Relaxed crystal structures

Gd3(BO3)S3 (P-1), relaxed in PBE:
{"group": "P-1", "cell": {"a": 3.998, "b": 7.651, "c": 11.225, "alpha": 91.25, "beta": 91.35, "gamma": 90.52}, "sites": [["Gd", "2i", 0.2276, 0.2354, 0.0064], ["Gd", "2i", 0.2282, 0.6294, 0.6765], ["Gd", "2i", 0.2646, 0.1395, 0.6466], ["B", "2i", 0.3908, 0.5619, 0.1486], ["O", "2i", 0.2642, 0.6337, 0.0454], ["O", "2i", 0.2787, 0.4018, 0.188], ["O", "2i", 0.3225, 0.362, 0.8001], ["S", "2i", 0.2355, 0.6271, 0.4191], ["S", "2i", 0.2509, 0.9413, 0.8598], ["S", "2i", 0.2533, 0.1155, 0.3947]]}

Gd2O2S (P-3m1), relaxed in PBE:
{"group": "P-3m1", "cell": {"a": 3.868, "c": 6.692}, "sites": [["Gd", "2d", "1/3", "2/3", 0.2813], ["O", "2d", "1/3", "2/3", 0.6293], ["S", "1a", 0, 0, 0]]}

Gd2O3 (Pnma), relaxed in PBE:
{"group": "Pnma", "cell": {"a": 6.083, "b": 3.4, "c": 13.317}, "sites": [["Gd", "4c", 0.7548, 0.25, 0.554], ["Gd", "4c", 0.1945, 0.25, 0.1961], ["O", "4c", 0.0326, 0.25, 0.3898], ["O", "4c", 0.8573, 0.25, 0.9376], ["O", "4c", 0.6221, 0.25, 0.7199]]}

GdO (Fm-3m), relaxed in PBE:
{"group": "Fm-3m", "cell": {"a": 4.905}, "sites": [["Gd", "4a", 0, 0, 0], ["O", "4b", 0.5, 0.5, 0.5]]}

Gd2O3 (Fddd), relaxed in PBE:
{"group": "Fddd", "origin": 2, "cell": {"a": 9.802, "b": 6.979, "c": 20.486}, "sites": [["Gd", "16g", 0.125, 0.125, 0.0381], ["Gd", "16g", 0.125, 0.125, 0.3844], ["O", "16f", 0.125, 0.3349, 0.125], ["O", "32h", 0.1052, 0.404, 0.4487]]}

GdBO3 (Pnma), relaxed in PBE:
{"group": "Pnma", "cell": {"a": 5.679, "b": 5.039, "c": 7.952}, "sites": [["Gd", "4c", 0.7594, 0.25, 0.4141], ["B", "4c", 0.9229, 0.25, 0.7644], ["O", "4c", 0.9088, 0.25, 0.9362], ["O", "8d", 0.9168, 0.486, 0.6762]]}
